Relaxed structures: P63/mcm Zr5Ge3(10-10) on Fm-3m ThO2(110)

1 cell of Zr5Ge3(10-10) on 2 of ThO2(110), with [0001] along [001]; the film is strained by −0.1% and −1.9% in the plane and +0.9% along its normal. The learned potential PET-MAD placed the film on the substrate, for up to three pairs of terminations. DFT then relaxed up to 6 Å on each side of the interface, with the rest of the substrate held and the rest of the film rigid, and the same atoms of each slab alone.

The interface (12 Ge, 40 O, 20 Th and 20 Zr atoms), relaxed in r2SCAN+rVV10:
92
Lattice="0 5.5896 0 -7.9049 0 0 0 0 46.08" pbc="T T F"
O -3.952 1.472 7.093
O 0 1.472 7.093
O -3.952 4.104 7.096
O 0 4.104 7.096
Th -5.923 2.789 7.199
Th -1.971 2.789 7.199
Th -7.903 5.585 8.87
Th -3.951 5.585 8.87
O -5.926 1.411 8.995
O -1.974 1.411 8.995
O -5.928 4.168 8.996
O -1.976 4.168 8.996
O -3.954 1.395 10.97
O -0.001 1.395 10.97
Th -5.927 2.793 10.989
Th -1.974 2.793 10.989
O -3.953 4.188 10.968
O -0.001 4.188 10.968
Th -3.952 0 12.939
Th 0 0 12.939
O -5.929 1.397 12.939
O -1.976 1.397 12.939
O -5.929 4.192 12.939
O -1.976 4.192 12.939
O -3.952 1.397 14.915
O 0 1.397 14.915
Th -5.929 2.795 14.915
Th -1.976 2.795 14.915
O -3.952 4.192 14.915
O 0 4.192 14.915
Th -3.952 0 16.891
Th 0 0 16.891
O -5.929 1.397 16.891
O -1.976 1.397 16.891
O -5.929 4.192 16.891
O -1.976 4.192 16.891
O -3.952 1.397 18.867
O 0 1.397 18.867
Th -5.929 2.795 18.867
Th -1.976 2.795 18.867
O -3.952 4.192 18.867
O 0 4.192 18.867
Th -3.953 0 20.827
Th -0.001 0 20.803
O -1.98 1.392 20.845
O -1.979 4.197 20.845
O -5.927 1.407 20.854
O -5.927 4.182 20.854
O -7.882 1.411 22.778
O -3.981 1.411 22.806
O -7.882 4.177 22.778
O -3.982 4.178 22.805
Th -5.908 2.794 22.862
Th -1.998 2.795 22.87
Th -0.082 5.587 24.602
Th -3.895 0 24.741
O -1.935 1.379 24.755
O -1.935 4.21 24.755
O -5.852 1.39 25.016
O -5.851 4.2 25.015
Zr -5.113 2.798 26.609
Zr -6.756 0.008 26.925
Zr -1.962 1.432 27.118
Zr -1.962 4.173 27.134
Ge -7.528 2.801 27.727
Ge -4.246 0.008 27.778
Ge -0.478 0.008 29.227
Ge -3.507 2.799 29.158
Zr -5.927 1.403 29.616
Zr -5.926 4.199 29.614
Zr -2.964 0.005 30.21
Zr -0.986 2.802 30.193
Ge -5.048 0.006 31.945
Zr -0.006 0.006 31.946
Ge -6.804 2.803 31.945
Zr -3.936 2.8 31.945
Zr -2.983 0.005 33.742
Zr -0.96 2.801 33.746
Zr -5.92 1.403 34.28
Zr -5.923 4.198 34.282
Ge -0.435 0.008 34.679
Ge -3.507 2.801 34.678
Ge -4.395 0.006 36.26
Ge -7.457 2.799 36.258
Zr -1.973 1.401 36.623
Zr -1.972 4.196 36.621
Zr -6.917 0.004 37.214
Zr -4.935 2.8 37.213
Zr -3.804 0.008 38.909
Zr -0.146 2.803 38.906
Ge -1.034 0.003 38.961
Ge -2.916 2.801 38.961

The strained slab of P63/mcm Zr5Ge3(10-10) alone (12 Ge and 20 Zr atoms), relaxed in r2SCAN+rVV10:
32
Lattice="0 5.5896 0 -7.9049 0 0 0 0 25.6" pbc="T T F"
Zr -4.772 2.793 6.75
Zr -7.049 0 6.75
Zr -1.958 1.396 7.245
Ge -7.421 2.794 7.233
Zr -1.959 4.192 7.245
Ge -4.4 5.589 7.235
Ge -3.474 2.793 9.177
Ge -0.443 5.588 9.177
Zr -5.911 1.396 9.461
Zr -5.911 4.191 9.46
Zr -0.894 2.794 10.012
Zr -3.023 5.588 10.012
Ge -6.79 2.796 11.84
Zr -3.922 2.792 11.84
Zr -7.897 5.588 11.841
Ge -5.034 5.588 11.84
Zr -0.946 2.793 13.641
Zr -2.969 5.587 13.637
Zr -5.906 1.396 14.175
Zr -5.909 4.19 14.176
Ge -0.422 0 14.574
Ge -3.494 2.793 14.573
Ge -7.443 2.791 16.153
Ge -4.381 5.588 16.155
Zr -1.959 1.394 16.517
Zr -1.958 4.188 16.515
Zr -4.921 2.793 17.107
Zr -6.903 5.586 17.108
Zr -3.79 0 18.804
Zr -0.132 2.795 18.801
Ge -2.902 2.794 18.856
Ge -1.02 5.585 18.856

The interface (12 Ge, 40 O, 20 Th and 20 Zr atoms), relaxed in r2SCAN+rVV10:
92
Lattice="0 5.5896 0 -7.9049 0 0 0 0 46.08" pbc="T T F"
O -3.952 1.472 6.836
O 0 1.472 6.836
O -3.952 4.104 6.839
O 0 4.104 6.839
Th -5.923 2.789 6.942
Th -1.971 2.789 6.942
Th -7.903 5.585 8.613
Th -3.951 5.585 8.613
O -5.926 1.411 8.738
O -1.974 1.411 8.738
O -5.928 4.168 8.739
O -1.976 4.168 8.739
O -3.954 1.395 10.713
O -0.001 1.395 10.713
Th -5.927 2.793 10.732
Th -1.974 2.793 10.732
O -3.953 4.188 10.711
O -0.001 4.188 10.711
Th -3.952 0 12.682
Th 0 0 12.682
O -5.929 1.397 12.682
O -1.976 1.397 12.682
O -5.929 4.192 12.682
O -1.976 4.192 12.682
O -3.952 1.397 14.658
O 0 1.397 14.658
Th -5.929 2.795 14.658
Th -1.976 2.795 14.658
O -3.952 4.192 14.658
O 0 4.192 14.658
Th -3.952 0 16.635
Th 0 0 16.635
O -5.929 1.397 16.635
O -1.976 1.397 16.635
O -5.929 4.192 16.635
O -1.976 4.192 16.635
O -3.952 1.397 18.611
O 0 1.397 18.611
Th -5.929 2.795 18.611
Th -1.976 2.795 18.611
O -3.952 4.192 18.611
O 0 4.192 18.611
O -5.929 1.393 20.528
O -1.976 4.199 20.529
Th -3.953 0.002 20.576
Th 0.001 0.002 20.58
O -1.975 1.401 20.637
O -5.93 4.192 20.639
O -7.76 1.396 22.573
O -4.092 1.411 22.564
Th -5.935 2.84 22.589
Th -1.97 2.758 22.586
O -3.813 4.187 22.566
O -0.146 4.201 22.574
O -1.953 1.158 24.148
O -5.952 4.445 24.147
Th -3.953 0.006 24.447
Th 0 0.005 24.48
O -5.998 1.427 24.95
O -1.906 4.179 24.954
Zr -5.856 1.575 27.027
Zr -2.052 4.035 27.03
Ge -3.102 1.324 27.176
Ge -4.806 4.287 27.176
Zr -1.002 1.38 28.848
Zr -6.907 4.231 28.848
Zr -3.954 0.011 29.498
Zr -3.955 2.806 29.458
Ge -6.376 1.427 29.804
Ge -1.533 4.184 29.805
Ge -2.406 1.416 31.401
Ge -5.502 4.197 31.401
Zr -0.002 0.012 31.789
Zr -0.002 2.807 31.804
Zr -4.965 1.406 32.336
Zr -2.944 4.205 32.337
Ge -7.029 1.411 34.136
Zr -1.987 1.411 34.137
Zr -5.917 4.204 34.136
Ge -0.88 4.208 34.136
Zr -4.971 1.41 35.895
Zr -2.936 4.207 35.901
Zr -0.001 0.014 36.504
Zr 0 2.808 36.502
Ge -2.454 1.416 36.824
Ge -5.452 4.206 36.824
Ge -6.361 1.414 38.535
Ge -1.543 4.21 38.535
Zr -3.954 0.015 38.837
Zr -3.955 2.811 38.84
Zr -1.073 1.415 39.229
Zr -6.836 4.206 39.232

The strained slab of P63/mcm Zr5Ge3(10-10) alone (12 Ge and 20 Zr atoms), relaxed in r2SCAN+rVV10:
32
Lattice="0 5.5896 0 -7.9049 0 0 0 0 25.6" pbc="T T F"
Ge -3.087 1.415 6.717
Ge -4.819 4.21 6.717
Zr -5.87 1.415 6.809
Zr -2.037 4.21 6.809
Zr -1.011 1.415 8.476
Zr -6.895 4.21 8.476
Zr -3.953 0.018 9.064
Zr -3.953 2.812 9.064
Ge -6.383 1.415 9.455
Ge -1.524 4.21 9.455
Ge -2.416 1.415 11.022
Ge -5.491 4.209 11.021
Zr 0 0.018 11.428
Zr -0.001 2.813 11.428
Zr -4.964 1.412 11.961
Zr -2.943 4.211 11.962
Ge -7.028 1.417 13.761
Zr -1.986 1.417 13.762
Zr -5.916 4.21 13.761
Ge -0.879 4.214 13.761
Zr -4.97 1.416 15.52
Zr -2.934 4.213 15.526
Zr 0 0.02 16.129
Zr -7.903 2.814 16.127
Ge -2.453 1.422 16.449
Ge -5.451 4.212 16.449
Ge -6.36 1.42 18.161
Ge -1.542 4.216 18.161
Zr -3.953 0.021 18.462
Zr -3.954 2.817 18.465
Zr -1.072 1.421 18.854
Zr -6.835 4.212 18.857

The interface (12 Ge, 40 O, 20 Th and 20 Zr atoms), relaxed in r2SCAN+rVV10:
92
Lattice="0 5.5896 0 -7.9049 0 0 0 0 46.08" pbc="T T F"
O -3.952 1.472 6.754
O 0 1.472 6.754
O -3.952 4.104 6.757
O 0 4.104 6.757
Th -5.923 2.789 6.86
Th -1.971 2.789 6.86
Th -7.903 5.585 8.531
Th -3.951 5.585 8.531
O -5.926 1.411 8.656
O -1.974 1.411 8.656
O -5.928 4.168 8.657
O -1.976 4.168 8.657
O -3.954 1.395 10.631
O -0.001 1.395 10.631
Th -5.927 2.793 10.649
Th -1.974 2.793 10.649
O -3.953 4.188 10.629
O -0.001 4.188 10.629
Th -3.952 0 12.6
Th 0 0 12.6
O -5.929 1.397 12.6
O -1.976 1.397 12.6
O -5.929 4.192 12.6
O -1.976 4.192 12.6
O -3.952 1.397 14.576
O 0 1.397 14.576
Th -5.929 2.795 14.576
Th -1.976 2.795 14.576
O -3.952 4.192 14.576
O 0 4.192 14.576
Th -3.952 0 16.552
Th 0 0 16.552
O -5.929 1.397 16.552
O -1.976 1.397 16.552
O -5.929 4.192 16.552
O -1.976 4.192 16.552
O -3.952 1.397 18.528
O 0 1.397 18.528
Th -5.929 2.795 18.528
Th -1.976 2.795 18.528
O -3.952 4.192 18.528
O 0 4.192 18.528
Th -7.883 0 20.468
Th -3.976 0 20.489
O -5.917 1.405 20.498
O -1.985 1.388 20.504
O -5.917 4.185 20.499
O -1.985 4.202 20.503
O -7.824 1.416 22.434
O -7.825 4.175 22.434
O -4.038 1.391 22.509
Th -1.982 2.796 22.484
O -4.038 4.201 22.508
Th -5.921 2.796 22.59
O -1.964 1.317 24.212
O -1.965 4.275 24.211
Th -0.077 0.001 24.268
Th -3.815 0.001 24.379
O -5.963 1.349 24.732
O -5.963 4.231 24.725
Zr -5.965 1.407 26.893
Zr -5.965 4.157 26.881
Ge -3.544 2.781 26.978
Ge -0.494 5.574 27.164
Zr -0.997 2.78 27.803
Zr -3.071 5.575 27.928
Ge -6.851 2.782 29.54
Ge -5.178 5.575 29.547
Zr -4.026 2.781 29.662
Zr -0.075 5.577 29.729
Zr -1.046 2.783 31.385
Zr -3.092 5.577 31.404
Zr -6.016 1.384 31.954
Zr -6.019 4.178 31.955
Ge -3.598 2.784 32.355
Ge -0.537 5.578 32.355
Ge -7.551 2.781 33.928
Ge -4.491 5.58 33.929
Zr -2.066 1.384 34.331
Zr -2.068 4.178 34.329
Zr -5.012 2.78 34.872
Zr -7.032 5.573 34.871
Zr -0.032 2.779 36.633
Zr -4.107 5.575 36.632
Ge -2.952 2.781 36.685
Ge -1.188 5.575 36.684
Zr -5.014 2.782 38.514
Zr -7.029 5.581 38.507
Zr -2.066 1.386 39.014
Zr -2.072 4.177 39.014
Ge -7.57 2.785 39.369
Ge -4.474 5.58 39.367

The strained slab of P63/mcm Zr5Ge3(10-10) alone (12 Ge and 20 Zr atoms), relaxed in r2SCAN+rVV10:
32
Lattice="0 5.5896 0 -7.9049 0 0 0 0 25.6" pbc="T T F"
Ge -3.603 2.782 6.55
Ge -0.475 5.576 6.549
Zr -5.992 1.383 6.954
Zr -5.993 4.179 6.954
Zr -1.042 2.78 7.445
Zr -3.037 5.575 7.445
Ge -6.897 2.781 9.264
Zr -3.992 2.781 9.303
Ge -5.089 5.575 9.263
Zr -0.089 5.576 9.303
Zr -1.024 2.783 11.088
Zr -3.06 5.577 11.091
Zr -5.991 1.383 11.612
Zr -5.994 4.178 11.613
Ge -3.573 2.784 12.013
Ge -0.512 5.578 12.013
Ge -7.526 2.78 13.586
Ge -4.465 5.579 13.588
Zr -2.041 1.384 13.989
Zr -2.043 4.178 13.988
Zr -4.987 2.78 14.531
Zr -7.007 5.573 14.53
Ge -2.927 2.781 16.343
Zr -0.007 2.778 16.291
Zr -4.082 5.574 16.29
Ge -1.163 5.575 16.342
Zr -4.989 2.781 18.172
Zr -7.004 5.58 18.165
Zr -2.041 1.386 18.672
Zr -2.047 4.177 18.672
Ge -7.545 2.785 19.027
Ge -4.449 5.579 19.025
